Relaxed point defects in Sr2Bi2O5 (P21/m)

Each is one defect in a periodic cell, named by the atoms that it adds and removes. Nearby atoms may have rearranged, and its site needn't be the most stable one. Unless it was free, the lattice is the bulk crystal's, which may come from another functional.

O in place of one Bi atom (Bi11O31Sr12, charge -1), loosely relaxed in r2SCAN:
54
Lattice="-7.4328 -6.1858 -0.0103 1.9305 -6.1858 -7.4204 5.5023 -6.1858 7.4307" pbc="T T T"
Sr 0.298 -7.773 -4.842
O -5.184 -9.222 -4.382
O 2.415 -6.233 -4.377
O 2.475 -9.197 -4.312
Bi -3.657 -13.853 -3.839
Bi -3.842 -7.685 -3.837
Bi -1.766 -10.774 -3.632
O -0.393 -6.156 -3.1
O -0.487 -12.281 -3.014
O -0.469 -9.311 -2.985
Sr 1.646 -10.828 -2.51
Sr 1.588 -4.593 -2.531
O -3.33 -5.428 -2.349
O -3.139 -10.799 -1.974
O 4.27 -10.832 -1.891
Sr -0.49 -13.91 -1.091
Sr -0.531 -7.628 -1.121
Sr -0.474 -1.587 -1.061
O 1.468 -15.429 -0.494
O 1.599 -12.47 -0.515
O 1.478 -9.189 -0.521
O -5.747 -9.12 -0.533
O -6.005 -6.206 -0.497
O 1.537 -6.214 -0.509
Bi 2.945 -14.035 -0.16
Bi 2.918 -7.732 -0.245
Bi -4.428 -7.496 -0.229
O -1.579 -4.604 -0.082
Bi -3 -10.742 0.15
Bi 4.425 -10.877 0.245
O -1.623 -15.544 0.501
O -1.629 -12.27 0.469
O -1.595 -9.24 0.488
O 5.825 -12.382 0.555
O -1.536 -5.817 0.756
O -1.524 -3.376 0.751
Sr 0.41 -16.997 1.135
Sr 0.407 -10.833 1.08
Sr 0.636 -4.587 1.18
O -4.267 -7.66 1.911
O 3.105 -7.721 1.878
O 3.083 -13.875 1.958
Sr -1.746 -13.955 2.543
Sr -1.666 -7.663 2.562
O 0.292 -12.488 2.909
O 0.44 -9.221 3.016
O 0.522 -6.244 3.074
Bi 1.804 -7.779 3.57
Bi 3.658 -10.958 3.791
Bi 3.691 -4.641 3.882
O -2.458 -12.333 4.436
O -2.438 -9.308 4.369
O 4.824 -9.361 4.511
Sr -0.258 -10.879 4.894

O in place of one Bi atom (Bi11O31Sr12, charge -3), loosely relaxed in r2SCAN:
54
Lattice="-7.4328 -6.1858 -0.0103 1.9305 -6.1858 -7.4204 5.5023 -6.1858 7.4307" pbc="T T T"
Sr 0.24 -7.703 -4.919
O -5.089 -9.203 -4.376
O 2.274 -9.22 -4.428
O 2.45 -6.233 -4.424
Bi 3.659 -7.803 -3.868
Bi -3.752 -7.672 -3.826
Bi -1.722 -10.917 -3.674
O -0.524 -9.348 -3.062
O -0.386 -6.094 -3.095
O -0.439 -12.316 -2.86
Sr 1.652 -10.846 -2.546
Sr 1.595 -4.575 -2.53
O -3.236 -5.296 -2.369
O -3.128 -10.864 -1.967
O 4.321 -10.642 -1.998
Sr -0.636 -7.69 -1.167
Sr -0.183 -13.891 -1.016
O 1.477 -9.141 -0.581
O 1.505 -2.953 -0.574
O 1.858 -12.406 -0.516
O -5.956 -6.215 -0.466
O 1.318 -6.169 -0.514
O 1.747 -15.467 -0.44
Bi 2.801 -7.581 -0.291
Bi -4.493 -7.646 -0.192
Bi 3.324 -14.105 -0.131
Bi -2.9 -10.852 0.153
Bi 4.456 -10.651 0.154
O -1.881 -2.708 0.429
O -1.486 -15.415 0.475
O -1.463 -12.311 0.477
O 5.826 -12.139 0.497
O -1.501 -9.38 0.506
O -1.732 -6.37 0.515
Sr -0.182 -4.501 0.961
Sr 0.49 -16.958 1.12
Sr 0.552 -10.846 1.064
O -2.354 -5.566 1.619
O 3.124 -7.641 1.823
O -4.343 -7.983 1.927
O 3.157 -13.804 1.99
Sr -1.673 -13.911 2.517
Sr -1.654 -7.701 2.568
O 0.372 -12.473 2.937
O 0.583 -9.219 3.014
O 0.45 -6.217 2.983
Bi 1.82 -7.649 3.525
Bi 3.702 -10.901 3.714
Bi -3.635 -10.711 3.811
O -2.424 -12.28 4.353
O 4.881 -9.304 4.41
O -2.269 -9.319 4.461
Sr -0.13 -10.854 4.934
Sr 4.97 -7.676 6.315

O in place of one Bi atom (Bi11O31Sr12, charge -5), loosely relaxed in r2SCAN:
54
Lattice="-7.4328 -6.1858 -0.0103 1.9305 -6.1858 -7.4204 5.5023 -6.1858 7.4307" pbc="T T T"
Sr 0.224 -7.578 -5.021
O 2.164 -9.161 -4.465
O 2.521 -6.18 -4.529
O -4.916 -9.159 -4.401
Bi -3.552 -7.636 -3.911
Bi -1.724 -10.965 -3.713
Bi 3.491 -7.801 -3.628
O -0.609 -9.319 -3.13
O -0.387 -6.038 -3.113
O -0.358 -12.277 -2.885
Sr 1.669 -10.786 -2.543
Sr 1.663 -4.488 -2.533
O 4.326 -10.456 -2.095
O -3.076 -11.177 -1.984
O -3.409 -7.971 -1.658
Sr -0.851 -7.696 -1.235
Sr -0.13 -13.848 -1.036
O -5.949 -6.14 -0.674
O 1.821 -12.345 -0.583
O 1.41 -9.095 -0.605
O 1.858 -15.43 -0.523
O 1.254 -6.117 -0.528
O 1.404 -2.945 -0.483
Bi 3.43 -14.025 -0.319
Bi 2.73 -7.536 -0.295
Bi -4.621 -7.621 0.043
Bi -2.854 -10.832 0.121
Bi 4.522 -10.571 0.265
O -1.907 -2.669 0.281
O 5.934 -12.076 0.418
O -1.364 -15.355 0.506
O -1.397 -12.266 0.499
O -1.744 -6.311 0.523
O -1.452 -9.381 0.561
Sr -0.205 -4.445 0.94
Sr 0.583 -16.911 1.052
Sr 0.62 -10.813 1.068
O -2.5 -5.53 1.561
O 3.303 -13.642 1.712
O 3.122 -7.643 1.816
Sr -1.547 -13.838 2.519
O -4.236 -8.28 2.596
Sr -1.677 -7.669 2.578
O 0.435 -6.152 2.946
O 0.584 -9.148 3.011
O 0.484 -12.359 3.055
Bi 1.826 -7.569 3.504
Bi 3.766 -10.711 3.713
Bi -3.659 -10.578 3.709
O -2.418 -12.217 4.265
O 5.146 -9.213 4.313
O -2.201 -9.316 4.492
Sr -0.275 -10.809 4.843
Sr 5.015 -7.594 6.214

O in place of one Bi atom (Bi11O31Sr12, charge -2, atomic moments summing to 0.9 μB), loosely relaxed in r2SCAN:
54
Lattice="-7.4328 -6.1858 -0.0103 1.9305 -6.1858 -7.4204 5.5023 -6.1858 7.4307" pbc="T T T"
Sr 0.295 -7.744 -4.904
O -5.149 -9.204 -4.401
O 2.445 -6.221 -4.404
O 2.441 -9.212 -4.341
Bi -3.678 -13.89 -3.862
Bi -3.806 -7.685 -3.832
Bi -1.74 -10.834 -3.68
O -0.393 -6.118 -3.093
O -0.469 -12.304 -2.97
O -0.477 -9.336 -3.043
Sr 1.65 -10.832 -2.554
Sr 1.596 -4.58 -2.553
O -3.29 -5.364 -2.333
O -3.119 -10.825 -1.986
O 4.285 -10.768 -1.943
Sr -0.577 -7.673 -1.171
Sr -0.392 -13.897 -1.076
O 1.484 -9.176 -0.559
O -5.768 -9.128 -0.587
O 1.556 -15.421 -0.497
O 1.718 -12.453 -0.517
O -5.971 -6.195 -0.491
O 1.423 -6.199 -0.538
Bi 2.859 -7.657 -0.279
Bi 3.072 -14.051 -0.156
Bi -4.427 -7.535 -0.232
Bi -2.962 -10.784 0.135
Bi 4.43 -10.765 0.198
O -1.576 -15.469 0.474
O -1.553 -12.278 0.466
O 5.824 -12.247 0.518
O -1.555 -9.301 0.492
O -1.489 -2.93 0.549
O -1.678 -6.236 0.569
Sr 0.435 -16.98 1.113
Sr 0.467 -10.837 1.066
Sr 0.272 -4.521 1.051
O -2.107 -5.19 1.434
O 3.109 -7.681 1.841
O -4.273 -7.757 1.907
O 3.108 -13.868 1.965
Sr -1.718 -13.928 2.518
Sr -1.646 -7.709 2.587
O 0.338 -12.476 2.914
O 0.505 -9.225 3.014
O 0.479 -6.24 3.016
Bi 1.814 -7.715 3.536
Bi 3.667 -10.938 3.761
Bi -3.715 -10.776 3.831
O -2.446 -12.299 4.368
O -2.379 -9.318 4.408
O 4.847 -9.331 4.433
Sr -0.209 -10.873 4.903
Sr 5.011 -7.737 6.333

O in place of one Bi atom (Bi11O31Sr12, charge -4, atomic moments summing to 0.7 μB), loosely relaxed in r2SCAN:
54
Lattice="-7.4328 -6.1858 -0.0103 1.9305 -6.1858 -7.4204 5.5023 -6.1858 7.4307" pbc="T T T"
Sr 0.222 -7.629 -5.04
O 2.181 -9.174 -4.454
O 2.509 -6.191 -4.546
O -4.984 -9.173 -4.412
Bi -3.56 -7.698 -3.94
Bi -1.731 -10.965 -3.712
Bi 3.504 -7.792 -3.654
O -0.599 -9.324 -3.144
O -0.406 -6.031 -3.124
O -0.373 -12.282 -2.885
Sr 1.626 -10.778 -2.559
Sr 1.704 -4.491 -2.521
O -3.08 -11.139 -1.963
O 4.321 -10.465 -1.994
O -3.39 -7.893 -1.685
Sr -0.846 -7.723 -1.216
Sr -0.133 -13.839 -1.034
O -5.962 -6.135 -0.665
O 1.845 -12.338 -0.6
O 1.427 -9.102 -0.603
O 1.251 -6.118 -0.551
O 1.836 -15.418 -0.505
O 1.426 -2.939 -0.523
Bi 3.411 -14.012 -0.336
Bi 2.733 -7.527 -0.307
Bi -4.611 -7.607 0.032
Bi -2.84 -10.835 0.144
Bi 4.512 -10.584 0.178
O -1.881 -2.679 0.261
O 5.91 -12.074 0.389
O -1.417 -15.36 0.486
O -1.373 -12.263 0.512
O -1.746 -6.299 0.518
O -1.435 -9.385 0.579
Sr -0.18 -4.452 0.934
Sr 0.564 -16.916 1.047
Sr 0.645 -10.811 1.087
O -2.486 -5.53 1.576
O 3.316 -13.588 1.691
O 3.133 -7.631 1.805
Sr -1.553 -13.816 2.501
O -4.234 -8.314 2.563
Sr -1.672 -7.663 2.576
O 0.439 -6.158 2.94
O 0.527 -12.357 3.09
O 0.664 -9.178 3.077
Bi 1.853 -7.538 3.505
Bi -3.676 -10.573 3.757
Bi 3.718 -10.745 3.865
O -2.417 -12.209 4.246
O 5.08 -9.238 4.281
O -2.214 -9.311 4.495
Sr -0.293 -10.809 4.861
Sr 5.024 -7.588 6.213

Sr in place of one O atom (Bi12O29Sr13, charge +2), loosely relaxed in r2SCAN:
54
Lattice="-7.4328 -6.1858 -0.0103 1.9305 -6.1858 -7.4204 5.5023 -6.1858 7.4307" pbc="T T T"
O -2.305 -7.994 -5.599
Sr 0.341 -7.843 -4.877
O 2.519 -6.487 -4.749
Bi -3.511 -14.133 -4.403
O -5.015 -9.313 -4.377
O 2.459 -9.359 -4.078
Bi -3.62 -7.835 -3.879
Bi -1.815 -10.827 -3.539
O -0.357 -6.161 -3.115
O -0.5 -12.317 -3.007
O -0.513 -9.338 -2.953
Sr 1.894 -5.092 -2.997
Sr 1.533 -10.815 -2.336
O -3.2 -10.871 -1.901
O 4.589 -11.317 -1.707
O -2.937 -4.947 -1.625
Sr -0.512 -13.877 -1.086
Sr -0.533 -7.65 -1.07
Sr 1.094 -2.991 -0.941
O -6.196 -6.653 -0.795
O 1.514 -15.479 -0.606
O 1.557 -5.899 -0.647
O 1.541 -12.453 -0.386
O 1.517 -9.018 -0.442
Bi 2.897 -13.992 -0.253
Bi 2.901 -7.492 -0.287
Bi -4.177 -7.077 -0.115
Bi -2.912 -10.715 0.25
Bi 4.38 -10.72 0.347
Bi -2.507 -4.411 0.422
O -0.863 -3.057 0.367
O -1.61 -15.448 0.525
O -1.508 -12.228 0.546
O -1.534 -9.211 0.605
O 5.739 -12.185 0.845
O -1.275 -6.025 0.82
Sr 0.467 -17.022 0.984
Sr 0.486 -10.8 1.149
O -5.047 -8.81 1.093
Sr 0.823 -4.974 1.595
O 2.858 -7.146 1.808
Sr -1.516 -13.862 2.51
Sr -1.467 -7.746 2.701
O 0.587 -12.491 3.036
O 0.595 -9.287 3.109
O 0.479 -6.38 3.501
Bi 1.929 -7.815 3.613
Bi 3.651 -4.591 3.875
Bi 3.775 -10.846 4.043
O -2.382 -12.241 4.14
O -2.442 -9.322 4.396
O 5.07 -9.306 4.602
Sr -0.301 -10.916 4.832
Sr 4.309 -7.127 6.177

Sr in place of one O atom (Bi12O29Sr13, charge +4), loosely relaxed in r2SCAN:
54
Lattice="-7.4328 -6.1858 -0.0103 1.9305 -6.1858 -7.4204 5.5023 -6.1858 7.4307" pbc="T T T"
Sr -4.86 -11.186 -6.454
O -2.412 -8.173 -5.597
Sr 0.358 -7.824 -4.947
O 2.369 -9.23 -4.333
O 2.37 -6.206 -4.309
Bi 3.711 -7.75 -3.866
Bi -1.893 -10.987 -3.493
Bi -2.853 -7.733 -3.548
O -1.24 -6.397 -3.186
O -0.834 -9.22 -3.114
O -0.401 -12.278 -2.978
Sr 1.66 -10.855 -2.491
Sr 1.691 -4.727 -2.374
O -3.097 -11.106 -1.731
O 4.448 -10.474 -1.66
Sr -0.631 -14.042 -1.333
Sr -0.424 -1.704 -1.122
Sr -0.517 -7.802 -1.028
O -5.818 -6.395 -0.682
O 1.499 -9.232 -0.622
O 1.43 -6.308 -0.608
O 1.531 -15.363 -0.468
O 1.617 -3.149 -0.479
Bi 3.149 -14.046 -0.354
O 1.7 -12.528 -0.328
Bi 2.875 -7.745 -0.338
Bi -4.415 -7.848 -0.247
Bi -2.931 -4.671 0.339
Bi -2.782 -10.99 0.387
Bi 4.684 -10.771 0.424
O 5.95 -12.394 0.484
O -1.547 -6.18 0.485
O -1.479 -9.419 0.556
O -1.508 -3.201 0.581
O -1.274 -12.425 0.77
O -1.208 -15.561 0.873
Sr 0.486 -4.685 1.141
Sr 0.655 -10.614 1.157
Sr 0.613 -13.864 1.419
O 2.928 -7.799 1.804
O -4.339 -7.621 1.87
Sr -1.67 -7.742 2.509
Sr 5.164 -7.791 2.625
O 0.452 -9.213 3.118
O 0.385 -6.223 3.071
O 1.301 -12.379 3.234
Bi 1.708 -7.671 3.566
Bi 3.401 -10.637 3.898
Bi 3.649 -4.651 3.98
O -2.364 -9.403 4.291
O -2.466 -12.378 4.413
O 5.156 -9.563 4.37
Sr -0.25 -10.89 4.874
O 2.292 -10.462 5.669

Sr in place of one O atom (Bi12O29Sr13, charge -2), loosely relaxed in r2SCAN:
54
Lattice="-7.4328 -6.1858 -0.0103 1.9305 -6.1858 -7.4204 5.5023 -6.1858 7.4307" pbc="T T T"
Sr -4.895 -10.84 -6.26
O -2.391 -7.941 -5.568
Sr 0.402 -7.81 -4.912
O 2.44 -9.231 -4.47
O -5.257 -9.213 -4.375
O -4.582 -12.323 -4.083
Bi -1.592 -10.481 -4.078
Bi -3.459 -14.122 -3.889
Bi -3.811 -7.8 -3.871
O -0.568 -6.138 -3.201
O -1.182 -12.361 -3.01
O -0.212 -9.304 -3.01
Sr 1.228 -4.566 -2.689
Sr 1.749 -10.75 -2.474
O -3.209 -4.908 -1.964
Sr -3.204 -11.716 -1.801
O 4.247 -10.987 -1.621
Sr -0.495 -13.976 -1.057
Sr -0.385 -7.735 -1.143
O 1.876 -6.234 -0.769
O 1.441 -3.062 -0.739
O 1.536 -15.448 -0.499
O 1.437 -12.459 -0.534
O 1.47 -9.259 -0.467
Bi -4.47 -7.817 -0.508
O -5.907 -6.293 -0.507
Bi 2.928 -13.922 -0.302
Bi 3.043 -7.934 -0.191
O -1.884 -12.248 0.23
Bi -2.845 -4.718 0.233
O -1.452 -3.178 0.436
Bi 4.549 -10.921 0.45
O -1.329 -6.12 0.463
O -1.509 -15.551 0.562
O -1.359 -9.191 0.607
O 6.078 -12.316 0.684
Bi -2.998 -10.463 0.978
Sr 0.415 -10.811 1.109
Sr 0.604 -4.663 1.07
O -4.2 -8.009 1.664
O 3.013 -7.436 1.953
Sr -1.783 -13.827 2.491
Sr -1.665 -7.657 2.581
O 0.367 -12.466 2.935
O 0.596 -9.232 3.103
O 0.304 -6.22 3.148
Bi 3.458 -10.906 3.75
Bi 1.768 -7.614 3.693
Bi 3.702 -4.661 4.005
O 4.707 -9.32 4.292
O -2.358 -12.32 4.457
O -2.37 -9.33 4.483
Sr -0.273 -10.857 4.899
Sr 5.002 -7.718 6.318

Sr in place of one O atom (Bi12O29Sr13, charge -4), loosely relaxed in r2SCAN:
54
Lattice="-7.4328 -6.1858 -0.0103 1.9305 -6.1858 -7.4204 5.5023 -6.1858 7.4307" pbc="T T T"
Sr -4.919 -10.923 -6.224
Sr 0.112 -7.899 -4.941
O 2.144 -6.365 -4.405
O 2.057 -9.316 -4.291
O -4.732 -9.346 -4.061
Bi -1.558 -11.192 -3.968
Bi 3.55 -7.845 -3.868
Bi -3.497 -7.628 -3.837
O -0.88 -6.164 -3.207
O -0.095 -12.369 -2.952
O -1.628 -9.081 -2.957
Sr 1.116 -4.812 -2.779
Sr 1.87 -10.971 -2.535
Sr -3.445 -9.983 -1.713
O 4.329 -10.465 -1.624
Sr -0.651 -7.761 -1.167
Sr -0.368 -13.985 -1.084
Sr -0.417 -1.634 -1.105
O 1.559 -3.248 -1.003
O 1.412 -6.302 -0.855
O 1.262 -9.288 -0.837
Bi 2.845 -7.84 -0.713
O 1.571 -15.473 -0.475
O 1.712 -12.489 -0.497
O -5.974 -6.313 -0.416
Bi 3.074 -14.049 -0.312
Bi -4.637 -7.866 0.208
O -1.863 -9.499 0.302
Bi 4.531 -10.733 0.447
Bi -2.858 -4.817 0.357
O -1.471 -3.186 0.445
O 5.811 -12.377 0.507
O -1.234 -6.103 0.491
O -1.328 -12.52 0.556
O -1.325 -15.604 0.746
Bi -3.003 -11.307 1.019
Sr 0.443 -10.852 0.978
Sr 0.612 -4.583 0.971
O 3.173 -13.977 1.774
O -3.71 -6.687 1.904
O 3.47 -7.194 2.093
Sr -1.455 -7.712 2.486
Sr -1.495 -13.899 2.643
O 0.736 -9.155 2.789
O 0.667 -6.185 2.936
O 0.484 -12.375 3.011
Bi 2.013 -7.633 3.508
Bi 3.343 -10.755 3.751
Bi -3.62 -10.807 3.979
O 4.806 -9.338 4.22
O -2.207 -9.325 4.369
O -2.308 -12.304 4.586
Sr -0.225 -10.925 4.966
O 2.26 -10.659 5.517

Sr in place of one O atom (Bi12O29Sr13, charge +3, atomic moments summing to 0.7 μB), loosely relaxed in r2SCAN:
54
Lattice="-7.4328 -6.1858 -0.0103 1.9305 -6.1858 -7.4204 5.5023 -6.1858 7.4307" pbc="T T T"
O -2.31 -7.985 -5.576
Sr 0.349 -7.824 -4.881
O 2.615 -6.473 -4.81
Bi -3.506 -14.176 -4.391
O -5.03 -9.309 -4.39
O 2.44 -9.369 -4.132
Bi -3.644 -7.823 -3.901
Bi -1.817 -10.793 -3.517
O -0.287 -6.127 -3.11
O -0.53 -12.305 -2.996
O -0.499 -9.314 -2.96
Sr 1.983 -5.119 -3.021
Sr 1.53 -10.812 -2.323
O -3.21 -10.762 -1.873
O 4.581 -11.335 -1.71
O -2.904 -4.991 -1.635
Sr -0.523 -13.87 -1.081
Sr -0.51 -7.638 -1.077
O -6.082 -6.76 -0.907
Sr 1.031 -3.168 -0.9
O 1.519 -15.482 -0.604
O 1.552 -5.856 -0.63
O 1.533 -12.451 -0.385
O 1.531 -8.995 -0.446
Bi 2.904 -7.465 -0.258
Bi 2.887 -13.981 -0.241
Bi -4.152 -7.138 -0.189
Bi -2.917 -10.721 0.28
Bi 4.375 -10.74 0.34
Bi -2.524 -4.409 0.406
O -0.92 -3.061 0.382
O -1.645 -15.437 0.53
O -1.499 -12.217 0.548
O -1.582 -9.169 0.581
O 5.766 -12.185 0.827
O -1.332 -6.035 0.855
Sr 0.412 -16.94 0.994
Sr 0.488 -10.792 1.138
O -4.993 -8.751 1.052
Sr 0.807 -5.054 1.654
O 2.818 -7.118 1.835
Sr -1.535 -13.852 2.519
Sr -1.479 -7.768 2.729
O 0.587 -12.48 3.006
O 0.586 -9.293 3.098
Bi 1.918 -7.838 3.642
O 0.456 -6.41 3.558
Bi 3.652 -4.602 3.886
Bi 3.809 -10.848 4.038
O -2.366 -12.23 4.152
O -2.454 -9.323 4.412
O 5.035 -9.269 4.636
Sr -0.302 -10.902 4.808
Sr 4.332 -7.148 6.16

Sr in place of one O atom (Bi12O29Sr13, charge -1, atomic moments summing to 0.6 μB), loosely relaxed in r2SCAN:
54
Lattice="-7.4328 -6.1858 -0.0103 1.9305 -6.1858 -7.4204 5.5023 -6.1858 7.4307" pbc="T T T"
Sr -4.907 -10.84 -6.262
O -2.39 -7.926 -5.545
Sr 0.401 -7.809 -4.913
O 2.46 -9.221 -4.499
O -5.24 -9.21 -4.37
O -4.584 -12.318 -4.095
Bi -1.57 -10.485 -4.067
Bi -3.46 -14.104 -3.933
Bi -3.807 -7.792 -3.886
O -0.579 -6.147 -3.198
O -1.192 -12.371 -3.023
O -0.177 -9.32 -3.007
Sr 1.218 -4.571 -2.696
Sr 1.772 -10.754 -2.472
O -3.218 -4.886 -1.964
Sr -3.203 -11.712 -1.811
O 4.255 -10.972 -1.62
Sr -0.497 -13.972 -1.061
Sr -0.394 -7.745 -1.148
O 1.869 -6.232 -0.768
O 1.442 -3.059 -0.749
O 1.537 -15.444 -0.503
O 1.447 -12.464 -0.528
Bi -4.487 -7.822 -0.469
O -5.908 -6.3 -0.491
O 1.491 -9.253 -0.443
Bi 2.917 -13.928 -0.259
Bi 3.025 -7.905 -0.156
O -1.897 -12.257 0.224
Bi -2.855 -4.725 0.228
Bi 4.551 -10.908 0.45
O -1.477 -3.176 0.438
O -1.343 -6.13 0.457
O -1.523 -15.534 0.569
O -1.366 -9.196 0.607
O 6.059 -12.317 0.679
Bi -2.988 -10.484 0.979
Sr 0.413 -10.813 1.109
Sr 0.587 -4.665 1.055
O -4.183 -7.99 1.677
O 3.033 -7.449 1.958
Sr -1.771 -13.829 2.502
Sr -1.654 -7.657 2.573
O 0.378 -12.466 2.932
O 0.584 -9.236 3.1
O 0.337 -6.224 3.136
Bi 1.77 -7.641 3.671
Bi 3.457 -10.908 3.753
Bi 3.706 -4.662 4.013
O 4.71 -9.322 4.279
O -2.363 -12.326 4.46
O -2.38 -9.324 4.474
Sr -0.281 -10.858 4.899
Sr 4.985 -7.723 6.317

Sr in place of one Bi atom (Bi11O30Sr13, charge -1), loosely relaxed in r2SCAN:
54
Lattice="-7.4328 -6.1858 -0.0103 1.9305 -6.1858 -7.4204 5.5023 -6.1858 7.4307" pbc="T T T"
Sr -5.022 -10.826 -6.293
Sr 0.266 -7.751 -4.882
O -5.01 -9.228 -4.368
O 2.425 -6.239 -4.379
O 2.37 -9.227 -4.338
Bi -3.726 -7.691 -3.859
Bi 3.71 -7.754 -3.842
Bi -1.821 -10.844 -3.565
O -0.507 -12.318 -2.989
O -0.545 -9.342 -3.008
O -0.502 -6.121 -3.029
Sr 1.616 -10.82 -2.521
Sr 1.581 -4.643 -2.521
O -3.177 -10.869 -1.911
O 4.288 -10.777 -1.89
Sr -0.399 -13.923 -1.087
Sr -0.577 -7.683 -1.064
Sr -0.515 -1.596 -1.04
O 1.561 -12.436 -0.514
O 1.486 -9.214 -0.518
O 1.473 -6.226 -0.512
O 1.488 -3.038 -0.491
O 1.769 -15.467 -0.443
O -5.705 -6.178 -0.449
Bi 3.055 -13.851 -0.194
Bi -4.456 -7.817 -0.203
Bi 2.873 -7.714 -0.248
Sr -3.201 -4.654 0.103
Bi -2.975 -10.899 0.225
Bi 4.51 -10.752 0.237
O -1.477 -15.49 0.52
O -1.543 -12.359 0.499
O 5.899 -12.247 0.543
O -1.596 -9.404 0.536
O -1.614 -6.249 0.609
O -1.643 -3.013 0.584
Sr 0.444 -10.829 1.087
Sr 0.226 -4.638 1.096
O 3.137 -13.834 1.929
O -4.304 -7.8 1.919
O 3.127 -7.71 1.875
Sr -1.657 -7.712 2.521
Sr -1.663 -13.924 2.556
O 0.41 -12.455 2.985
O 0.454 -9.206 2.975
O 0.478 -6.23 3.087
Bi 1.787 -7.747 3.548
Bi 3.713 -10.827 3.739
Bi -3.714 -10.814 3.879
O -2.424 -12.323 4.423
O -2.383 -9.351 4.448
O 4.991 -9.321 4.398
Sr -0.255 -10.835 4.844
O 2.255 -10.884 5.196

Bi in place of one O atom (Bi13O29Sr12, charge +1), loosely relaxed in r2SCAN:
54
Lattice="-7.4328 -6.1858 -0.0103 1.9305 -6.1858 -7.4204 5.5023 -6.1858 7.4307" pbc="T T T"
Sr -5.013 -10.859 -6.306
O -2.345 -8.182 -5.439
Sr 0.39 -7.687 -4.956
O 2.34 -9.32 -4.496
O 2.451 -6.315 -4.38
O -5.152 -9.275 -4.322
Bi -1.405 -10.459 -4.171
Bi 3.752 -7.907 -4
Bi -3.747 -7.858 -3.81
O -0.618 -6.144 -3.167
O -0.266 -9.204 -3.055
O -0.83 -12.1 -2.742
Sr 1.283 -4.649 -2.637
Sr 1.696 -10.794 -2.448
Bi -2.911 -11.608 -2.09
O -3.228 -4.811 -2.009
O 4.239 -10.782 -1.794
Sr -0.431 -7.739 -1.119
Sr -0.406 -13.978 -0.988
O 1.64 -6.224 -0.658
O 1.481 -3.091 -0.635
O 1.565 -15.471 -0.51
O 1.55 -9.231 -0.463
O -5.94 -6.3 -0.531
O 1.626 -12.493 -0.436
Bi -4.537 -7.795 -0.362
Bi 2.995 -14.03 -0.153
Bi 2.964 -7.754 -0.164
Bi -2.928 -4.754 0.091
Bi 4.478 -10.818 0.304
O -1.581 -3.207 0.43
O 5.883 -12.318 0.517
O -1.479 -6.178 0.477
O -1.536 -15.524 0.563
O -1.476 -12.296 0.656
Bi -2.827 -10.689 0.68
O -1.336 -9.269 0.661
Sr 0.477 -4.702 1.063
Sr 0.581 -10.844 1.175
O -4.247 -7.84 1.752
O 3.071 -7.5 1.955
Sr -1.682 -13.905 2.576
Sr -1.633 -7.737 2.554
O 0.546 -12.487 3.046
O 0.564 -9.233 3.11
O 0.319 -6.252 3.128
Bi 1.766 -7.65 3.634
Bi 3.514 -10.867 3.737
Bi 3.677 -4.612 3.964
O 4.782 -9.341 4.332
O -2.409 -12.285 4.413
O -2.418 -9.284 4.424
Sr -0.301 -10.857 4.89
Sr 4.96 -7.748 6.292

Bi in place of one O atom (Bi13O29Sr12, charge +3), loosely relaxed in r2SCAN:
54
Lattice="-7.4328 -6.1858 -0.0103 1.9305 -6.1858 -7.4204 5.5023 -6.1858 7.4307" pbc="T T T"
Sr -5.029 -11.111 -6.467
Sr 0.195 -7.762 -4.986
O 2.206 -9.215 -4.329
O 2.237 -6.179 -4.334
Bi 3.512 -7.732 -3.76
Bi -1.957 -10.998 -3.549
O -1.222 -6.423 -3.161
O -1.085 -9.127 -3.066
Bi -2.956 -7.792 -2.986
O -0.433 -12.201 -2.909
Sr 1.698 -10.898 -2.496
Sr 1.656 -4.68 -2.384
O -3.215 -10.948 -1.835
O 4.299 -10.815 -1.837
Sr -0.441 -1.673 -1.199
Sr -0.448 -13.938 -1.083
Sr -0.486 -7.768 -0.932
Bi 3.201 -13.962 -0.619
O 1.485 -9.257 -0.6
O -5.867 -6.348 -0.62
O 1.455 -6.284 -0.582
O 1.546 -3.112 -0.457
O 1.679 -15.401 -0.397
O 1.681 -12.53 -0.426
Bi 2.884 -7.76 -0.358
Bi -4.506 -7.811 -0.044
Bi -2.904 -10.918 0.309
Bi 4.543 -10.84 0.281
Bi -2.976 -4.641 0.261
O 5.881 -12.411 0.397
O -1.593 -6.156 0.539
O -1.557 -3.17 0.507
O -1.398 -15.601 0.625
O -1.427 -12.348 0.639
O -1.573 -9.373 0.592
Sr 0.529 -10.736 1.115
Sr 0.418 -4.653 1.149
O 3.321 -13.953 1.5
Bi 1.234 -14.042 1.847
O 3.045 -7.786 1.752
O -4.424 -7.624 2.1
Sr -2.059 -13.976 2.463
Sr -1.703 -7.732 2.605
O 0.445 -9.227 3.049
O 0.4 -6.254 3.037
O 1.337 -12.339 3.23
Bi 1.765 -7.708 3.461
Bi 3.46 -10.703 3.81
Bi -3.708 -10.802 3.913
O -2.381 -12.353 4.306
O 5.171 -9.548 4.289
O -2.362 -9.362 4.48
Sr -0.242 -10.864 4.893
O 2.316 -10.471 5.574
